Relaxed structures from a DFT study of ethylenediamine adsorbed on α-cristobalite SiO2(101) with 4.9 single silanols per nm²

They can include metastable forms and reference structures, such as a clean host or a free molecule. Learned potentials proposed many of the starting structures, and made any amorphous part.

A slab (C2H24N2O64Si32), relaxed in r2SCAN+rVV10 with the first 40 atoms held:
124
Lattice="12.8567 0 0 -2.0524 12.6918 0 0 0 29" pbc="T T F"
H 7.08 2.814 5
H 3.353 5.987 5
H -0.375 9.16 5
H 8.755 12.333 5
H 1.73 0.184 5.474
H 10.859 3.357 5.474
H 7.132 6.53 5.474
H 3.405 9.703 5.474
O 5.86 1.102 6.332
O 2.133 4.275 6.332
O 11.262 7.448 6.332
O 7.535 10.621 6.332
Si 6.589 2.542 6.355
Si 2.862 5.715 6.355
Si -0.866 8.888 6.355
Si 8.264 12.061 6.355
Si 2.254 0.294 6.843
O 9.267 0.518 6.773
Si 11.383 3.467 6.843
O 5.539 3.691 6.773
Si 7.656 6.64 6.843
O 1.812 6.864 6.773
Si 3.929 9.813 6.843
O 10.941 10.037 6.773
O 0 2.816 6.898
O 9.129 5.989 6.898
O 5.402 9.162 6.898
O 1.675 12.335 6.898
Si 5.232 0.017 7.345
O 2.383 1.84 7.29
Si 1.505 3.19 7.345
O 11.512 5.013 7.29
Si 10.634 6.363 7.345
O 7.785 8.186 7.29
Si 6.907 9.536 7.345
O 4.058 11.358 7.29
O 7.806 2.577 7.414
O 4.078 5.75 7.414
O 0.351 8.923 7.414
O 9.48 12.096 7.414
Si 10.774 11.237 7.849
Si 9.11 1.72 7.852
O 10.407 2.679 7.863
Si 5.378 4.893 7.856
O 6.68 5.848 7.863
Si 1.65 8.064 7.851
O 2.953 9.019 7.864
O -0.775 12.187 7.865
O 5.226 0.628 8.848
O 1.526 3.844 8.814
O 10.668 7.01 8.821
O 6.95 10.172 8.822
O 1.459 7.481 9.347
O 10.517 10.659 9.333
O 8.952 1.152 9.357
O 5.195 4.339 9.364
O 0.124 2.14 10.238
O 9.2 5.342 10.214
O 5.458 8.527 10.23
Si 4.583 0.411 10.319
Si 0.871 3.579 10.258
Si 9.989 6.755 10.254
Si 6.268 9.931 10.254
O 1.71 11.706 10.314
O -0.18 4.765 10.589
O 8.964 7.955 10.588
O 5.265 11.153 10.567
O 3.614 1.645 10.694
Si 9.428 1.376 10.891
Si 5.665 4.554 10.901
Si 1.921 7.69 10.884
Si 11.045 10.833 10.853
O -0.351 10.172 10.979
O 7.139 3.945 11.149
O 3.399 7.091 11.14
O 10.899 0.78 11.171
O -1.664 12.391 11.249
O 9.522 2.944 11.267
O 5.791 6.125 11.278
O 2.032 9.249 11.278
O 5.77 0.388 11.43
Si 12.465 1.106 11.385
O 2.035 3.647 11.367
Si 8.687 4.318 11.367
O 11.14 6.76 11.392
Si 4.939 7.491 11.368
O 7.414 9.933 11.395
Si 1.156 10.611 11.38
Si -0.395 5.889 11.734
Si 8.737 9.068 11.743
Si 5.073 12.253 11.741
O 8.361 0.6 11.825
Si 3.34 2.793 11.82
O 0.876 6.886 11.828
O 10.008 10.061 11.835
O 4.623 3.791 11.866
O -0.111 1.782 12.841
O 8.925 5.025 12.822
O 5.145 8.209 12.831
O 1.246 11.23 12.857
H 0.817 1.787 13.13
H 9.836 4.985 13.146
H 4.969 10.527 13.124
O -0.738 5.167 13.157
H 8.697 7.413 13.247
H 6.058 8.191 13.153
O 8.391 8.323 13.153
O 4.926 11.49 13.172
O 2.943 2.193 13.254
H -0.359 4.293 13.304
H 1.727 10.743 13.601
H 2.594 12.613 13.679
H 3.6 1.618 13.785
N 4.636 0.562 14.469
H 5.588 0.895 14.577
H 3.223 9.519 14.746
N 2.472 10.163 14.966
H 1.733 9.61 15.384
H 1.099 12.322 15.594
H 3.986 11.382 15.742
C 2.171 12.525 15.672
C 2.92 11.214 15.905
H 4.364 0.487 16.535
H 2.789 10.896 16.945

A slab (C2H24N2O64Si32), relaxed in r2SCAN+rVV10 with the first 40 atoms held:
124
Lattice="12.8567 0 0 -2.0524 12.6918 0 0 0 29" pbc="T T F"
H 7.08 2.814 5
H 3.353 5.987 5
H -0.375 9.16 5
H 8.755 12.333 5
H 1.73 0.184 5.474
H 10.859 3.357 5.474
H 7.132 6.53 5.474
H 3.405 9.703 5.474
O 5.86 1.102 6.332
O 2.133 4.275 6.332
O 11.262 7.448 6.332
O 7.535 10.621 6.332
Si 6.589 2.542 6.355
Si 2.862 5.715 6.355
Si -0.866 8.888 6.355
Si 8.264 12.061 6.355
Si 2.254 0.294 6.843
O 9.267 0.518 6.773
Si 11.383 3.467 6.843
O 5.539 3.691 6.773
Si 7.656 6.64 6.843
O 1.812 6.864 6.773
Si 3.929 9.813 6.843
O 10.941 10.037 6.773
O 0 2.816 6.898
O 9.129 5.989 6.898
O 5.402 9.162 6.898
O 1.675 12.335 6.898
Si 5.232 0.017 7.345
O 2.383 1.84 7.29
Si 1.505 3.19 7.345
O 11.512 5.013 7.29
Si 10.634 6.363 7.345
O 7.785 8.186 7.29
Si 6.907 9.536 7.345
O 4.058 11.358 7.29
O 7.806 2.577 7.414
O 4.078 5.75 7.414
O 0.351 8.923 7.414
O 9.48 12.096 7.414
Si 9.104 1.721 7.849
Si 5.373 4.891 7.843
O 10.409 2.673 7.865
O 6.68 5.842 7.867
Si 1.652 8.065 7.851
O 2.954 9.02 7.863
Si 10.781 11.238 7.855
O -0.775 12.195 7.863
O 5.277 0.677 8.81
O 1.524 3.817 8.835
O 10.678 6.987 8.83
O 6.904 10.166 8.836
O 8.902 1.154 9.347
O 5.131 4.29 9.323
O 1.471 7.492 9.35
O 10.609 10.664 9.357
O 1.807 11.662 10.201
Si 4.628 0.394 10.251
O 0.115 2.169 10.307
Si 0.9 3.585 10.303
O 9.254 5.327 10.28
Si 10.042 6.74 10.288
O 5.566 8.48 10.33
Si 6.305 9.919 10.315
O 3.586 1.579 10.6
O 9.027 7.95 10.616
O -0.1 4.797 10.665
O 5.271 11.098 10.704
Si 5.688 4.465 10.825
Si 9.415 1.358 10.867
Si 1.996 7.693 10.87
Si -1.743 10.866 10.886
O 7.154 3.806 10.956
O 10.877 0.708 11.058
O 3.458 7.042 11.068
O -0.26 10.267 11.105
O 5.83 6.016 11.237
O 2.13 9.259 11.246
O 9.545 2.914 11.283
Si 1.289 10.631 11.345
O -1.644 12.429 11.274
O 5.791 0.423 11.365
Si 12.404 1.1 11.388
O 2.087 3.578 11.407
Si 8.659 4.27 11.352
O 11.203 6.754 11.411
Si 4.997 7.396 11.395
O 7.508 9.96 11.395
O 8.376 0.597 11.842
Si 3.395 2.697 11.753
O 4.681 3.686 11.838
Si -0.306 5.94 11.803
O 0.954 6.945 11.847
Si 8.812 9.076 11.761
O 10.09 10.065 11.849
Si 5.059 12.272 11.802
O 8.718 4.948 12.821
O 1.515 11.341 12.801
O 12.474 1.719 12.889
O 5.122 7.948 12.913
H 3.285 1.016 13.212
H 0.479 1.992 13.219
O 3.152 1.973 13.192
H 5.985 8.266 13.201
O 8.487 8.353 13.183
H 2.408 11.26 13.166
O -0.442 5.302 13.284
H 8.79 7.442 13.275
O 4.794 11.667 13.271
H 6.433 2.105 13.432
H 7.992 4.613 13.439
H 11.639 4.759 13.444
H 5.817 4.28 13.868
H 5.176 12.227 14.012
H 8.755 2.151 14.09
N 6.671 3.972 14.324
C 6.662 2.505 14.422
C 8.021 2.003 14.884
H 5.88 2.141 15.103
N 7.957 0.565 15.187
H 8.893 0.194 15.308
H 6.669 4.386 15.251
H 8.354 2.593 15.749
H 7.47 0.414 16.064

A slab (C2H24N2O64Si32), relaxed in r2SCAN+rVV10 with the first 40 atoms held:
124
Lattice="12.8567 0 0 -2.0524 12.6918 0 0 0 29" pbc="T T F"
H 7.08 2.814 5
H 3.353 5.987 5
H -0.375 9.16 5
H 8.755 12.333 5
H 1.73 0.184 5.474
H 10.859 3.357 5.474
H 7.132 6.53 5.474
H 3.405 9.703 5.474
O 5.86 1.102 6.332
O 2.133 4.275 6.332
O 11.262 7.448 6.332
O 7.535 10.621 6.332
Si 6.589 2.542 6.355
Si 2.862 5.715 6.355
Si -0.866 8.888 6.355
Si 8.264 12.061 6.355
Si 2.254 0.294 6.843
O 9.267 0.518 6.773
Si 11.383 3.467 6.843
O 5.539 3.691 6.773
Si 7.656 6.64 6.843
O 1.812 6.864 6.773
Si 3.929 9.813 6.843
O 10.941 10.037 6.773
O 0 2.816 6.898
O 9.129 5.989 6.898
O 5.402 9.162 6.898
O 1.675 12.335 6.898
Si 5.232 0.017 7.345
O 2.383 1.84 7.29
Si 1.505 3.19 7.345
O 11.512 5.013 7.29
Si 10.634 6.363 7.345
O 7.785 8.186 7.29
Si 6.907 9.536 7.345
O 4.058 11.358 7.29
O 7.806 2.577 7.414
O 4.078 5.75 7.414
O 0.351 8.923 7.414
O 9.48 12.096 7.414
Si 9.109 1.721 7.847
Si 1.648 8.062 7.848
O 10.407 2.68 7.863
Si 5.378 4.891 7.854
O 6.679 5.849 7.862
O 2.951 9.018 7.865
Si 10.782 11.238 7.853
O -0.775 12.195 7.863
O 5.226 0.654 8.827
O 1.531 3.86 8.806
O 10.662 7.013 8.82
O 6.891 10.173 8.833
O 8.955 1.14 9.347
O 1.436 7.45 9.326
O 5.21 4.308 9.353
O 10.602 10.661 9.351
O 0.104 2.193 10.232
Si 0.869 3.622 10.249
O 9.165 5.403 10.246
Si 4.587 0.46 10.296
Si 9.984 6.8 10.261
O 5.465 8.558 10.328
Si 6.257 9.967 10.303
O 1.753 11.733 10.338
O 3.583 1.679 10.627
O -0.174 4.814 10.573
O 8.992 8.026 10.59
O 5.258 11.184 10.671
Si 1.939 7.667 10.848
Si 9.445 1.404 10.866
Si 5.677 4.542 10.888
Si 11.094 10.886 10.881
O 3.401 7.027 11.066
O -0.3 10.258 11.132
O 10.908 0.798 11.168
O 9.557 2.979 11.2
O 7.147 3.925 11.168
O 5.807 6.113 11.228
O 2.083 9.24 11.168
O -1.633 12.456 11.229
O 5.789 0.505 11.377
Si 12.468 1.15 11.376
O 2.031 3.679 11.364
Si 8.692 4.331 11.367
O 11.138 6.793 11.396
Si 4.922 7.457 11.392
O 7.448 9.997 11.398
Si 1.252 10.606 11.392
Si -0.392 5.929 11.729
O 8.38 0.671 11.836
Si 3.332 2.804 11.78
O 0.881 6.92 11.824
Si 8.767 9.134 11.753
O 10.035 10.134 11.845
Si 5.057 12.346 11.78
O 4.631 3.78 11.857
O -0.118 1.818 12.839
O 8.941 4.963 12.854
O 4.997 8.034 12.903
O 1.497 11.118 12.917
H 0.811 1.816 13.125
H 9.87 4.992 13.129
O -0.741 5.189 13.143
O 2.944 2.153 13.196
H 5.847 8.355 13.223
O 8.457 8.407 13.174
H -0.335 4.329 13.295
H 8.745 7.495 13.281
H 2.383 10.936 13.251
O 4.833 11.722 13.257
H 6.525 2.334 13.603
H 3.625 1.599 13.72
H 5.161 12.353 13.968
H 5.261 0.187 14.284
H 8.528 1.284 14.27
N 4.66 0.877 14.726
C 6.738 2.206 14.669
N 7.693 1.09 14.814
H 7.151 3.154 15.029
H 4.059 0.375 15.37
C 5.453 1.906 15.415
H 4.855 2.82 15.47
H 7.983 1.007 15.782
H 5.698 1.615 16.445

A slab (C2H24N2O64Si32), relaxed in r2SCAN+rVV10 with the first 40 atoms held:
124
Lattice="12.8567 0 0 -2.0524 12.6918 0 0 0 29" pbc="T T F"
H 7.08 2.814 5
H 3.353 5.987 5
H -0.375 9.16 5
H 8.755 12.333 5
H 1.73 0.184 5.474
H 10.859 3.357 5.474
H 7.132 6.53 5.474
H 3.405 9.703 5.474
O 5.86 1.102 6.332
O 2.133 4.275 6.332
O 11.262 7.448 6.332
O 7.535 10.621 6.332
Si 6.589 2.542 6.355
Si 2.862 5.715 6.355
Si -0.866 8.888 6.355
Si 8.264 12.061 6.355
Si 2.254 0.294 6.843
O 9.267 0.518 6.773
Si 11.383 3.467 6.843
O 5.539 3.691 6.773
Si 7.656 6.64 6.843
O 1.812 6.864 6.773
Si 3.929 9.813 6.843
O 10.941 10.037 6.773
O 0 2.816 6.898
O 9.129 5.989 6.898
O 5.402 9.162 6.898
O 1.675 12.335 6.898
Si 5.232 0.017 7.345
O 2.383 1.84 7.29
Si 1.505 3.19 7.345
O 11.512 5.013 7.29
Si 10.634 6.363 7.345
O 7.785 8.186 7.29
Si 6.907 9.536 7.345
O 4.058 11.358 7.29
O 7.806 2.577 7.414
O 4.078 5.75 7.414
O 0.351 8.923 7.414
O 9.48 12.096 7.414
Si 1.645 8.066 7.843
Si 9.104 1.719 7.859
O 10.409 2.67 7.865
Si 5.375 4.894 7.854
O 6.682 5.843 7.865
O 2.954 9.014 7.865
Si 10.78 11.237 7.854
O -0.775 12.194 7.862
O 5.273 0.654 8.826
O 1.513 3.818 8.833
O 10.699 6.981 8.826
O 6.974 10.15 8.836
O 1.386 7.497 9.328
O 8.893 1.181 9.372
O 5.15 4.362 9.366
O 10.598 10.659 9.35
O 5.506 8.484 10.234
O 1.759 11.666 10.214
Si 4.61 0.382 10.266
O 0.08 2.161 10.282
Si 0.865 3.577 10.29
O 9.218 5.334 10.255
Si 10.03 6.74 10.266
Si 6.32 9.883 10.281
O 3.607 1.594 10.62
O 9.026 7.967 10.551
O 5.3 11.098 10.588
O -0.14 4.785 10.653
Si 1.931 7.687 10.835
Si 9.365 1.361 10.914
Si 5.644 4.541 10.896
O 3.394 7.022 10.94
Si 11.069 10.861 10.888
O 10.84 0.745 11.115
O 7.118 3.921 11.069
O -0.306 10.259 11.124
O 2.086 9.249 11.232
Si 4.894 7.473 11.339
Si 1.243 10.622 11.349
O -1.688 12.427 11.267
O 5.763 0.357 11.4
Si 12.383 1.11 11.393
O 9.454 2.915 11.357
O 2.047 3.575 11.396
Si 8.653 4.316 11.387
O 5.74 6.088 11.373
O 11.17 6.736 11.41
O 7.446 9.858 11.442
Si 5.044 12.196 11.747
Si 3.362 2.715 11.762
Si -0.34 5.923 11.798
O 0.92 6.934 11.839
Si 8.801 9.014 11.77
O 10.031 10.07 11.837
O 8.334 0.538 11.858
O 4.62 3.735 11.866
O 4.944 8.232 12.774
O 1.474 11.31 12.815
O 12.523 1.75 12.879
O 8.857 4.987 12.855
H 8.864 5.955 12.925
O 8.67 8.129 13.109
H 4.871 10.441 13.085
H 2.387 11.296 13.133
O 4.74 11.399 13.143
H 0.554 1.955 13.192
O 3.065 1.997 13.192
H 3.279 1.059 13.259
O -0.449 5.284 13.28
H 11.684 4.67 13.435
H 4.871 7.578 13.55
H 8.043 8.374 13.864
H 4.705 5.552 14.134
H 6.995 6.074 14.299
H 6.093 8.837 14.612
N 4.968 6.372 14.675
N 6.958 8.615 15.094
C 6.349 6.215 15.168
H 4.317 6.421 15.452
H 7.206 9.426 15.648
H 6.458 5.331 15.805
C 6.795 7.434 15.953
H 7.763 7.215 16.405
H 6.086 7.612 16.775

The free adsorbate (C2H8N2), relaxed in r2SCAN+rVV10:
12
C2H8N2
N 0.011 -1.436 -0.462
C 0.337 -0.48 0.596
C -0.415 0.826 0.355
N -0.116 1.49 -0.907
H 0.615 -2.247 -0.418
H -0.937 -1.775 -0.343
H 0.114 -0.847 1.611
H 1.413 -0.286 0.551
H -0.215 1.519 1.176
H -1.492 0.617 0.382
H 0.841 1.825 -0.895
H -0.156 0.794 -1.645
